Relaxed structures: P63/mmc MnAs(10-10) on Fm-3m Au(111)

4 cells of MnAs(10-10) on 12 of Au(111), with [0001] along [10-1]; the film is strained by +2.3% and +1.1% in the plane and −1.8% along its normal. The learned potential PET-MAD placed the film on the substrate, for up to three pairs of terminations. DFT then relaxed up to 6 Å on each side of the interface, with the rest of the substrate held and the rest of the film rigid, and the same atoms of each slab alone.

The strained slab of P63/mmc MnAs(10-10) alone (32 As and 32 Mn atoms), relaxed in r2SCAN+rVV10:
64
Lattice="-5.8147 0 0 0 -15.107 0 0 0 25.6" pbc="T T F"
As -2.52 -15.103 7.009
As -2.52 -11.326 7.009
As -2.52 -7.549 7.009
As -2.52 -3.772 7.009
Mn -3.898 -13.214 8.09
Mn -1.143 -13.214 8.091
Mn -3.898 -9.438 8.09
Mn -1.143 -9.438 8.091
Mn -3.898 -5.661 8.09
Mn -1.143 -5.661 8.091
Mn -3.898 -1.884 8.09
Mn -1.143 -1.884 8.091
As -5.428 -15.103 8.971
As -5.428 -11.326 8.971
As -5.428 -7.549 8.971
As -5.428 -3.772 8.971
As -2.521 -13.214 10.251
As -2.521 -9.438 10.251
As -2.521 -5.661 10.251
As -2.521 -1.884 10.251
Mn -3.993 -15.103 11.204
Mn -1.049 -15.103 11.203
Mn -3.993 -11.326 11.204
Mn -1.049 -11.326 11.203
Mn -3.993 -7.549 11.204
Mn -1.049 -7.55 11.203
Mn -3.993 -3.773 11.204
Mn -1.049 -3.773 11.203
As -5.428 -13.215 12.271
As -5.428 -9.438 12.271
As -5.428 -5.661 12.271
As -5.428 -1.884 12.271
As -2.521 -15.103 13.329
As -2.521 -11.326 13.329
As -2.521 -7.549 13.329
As -2.521 -3.773 13.329
Mn -3.975 -13.214 14.388
Mn -1.067 -13.214 14.388
Mn -3.975 -9.438 14.388
Mn -1.067 -9.438 14.388
Mn -3.975 -5.661 14.388
Mn -1.067 -5.661 14.388
Mn -3.975 -1.884 14.388
Mn -1.067 -1.884 14.388
As -5.428 -15.103 15.446
As -5.428 -11.326 15.446
As -5.428 -7.549 15.446
As -5.428 -3.773 15.446
As -2.521 -13.214 16.505
As -2.521 -9.438 16.505
As -2.521 -5.661 16.505
As -2.521 -1.884 16.505
Mn -3.975 -15.103 17.564
Mn -1.067 -15.103 17.564
Mn -3.975 -11.326 17.564
Mn -1.067 -11.326 17.564
Mn -3.975 -7.549 17.564
Mn -1.067 -7.549 17.564
Mn -3.975 -3.773 17.564
Mn -1.067 -3.773 17.564
As -5.428 -13.215 18.622
As -5.428 -9.438 18.622
As -5.428 -5.661 18.622
As -5.428 -1.884 18.622
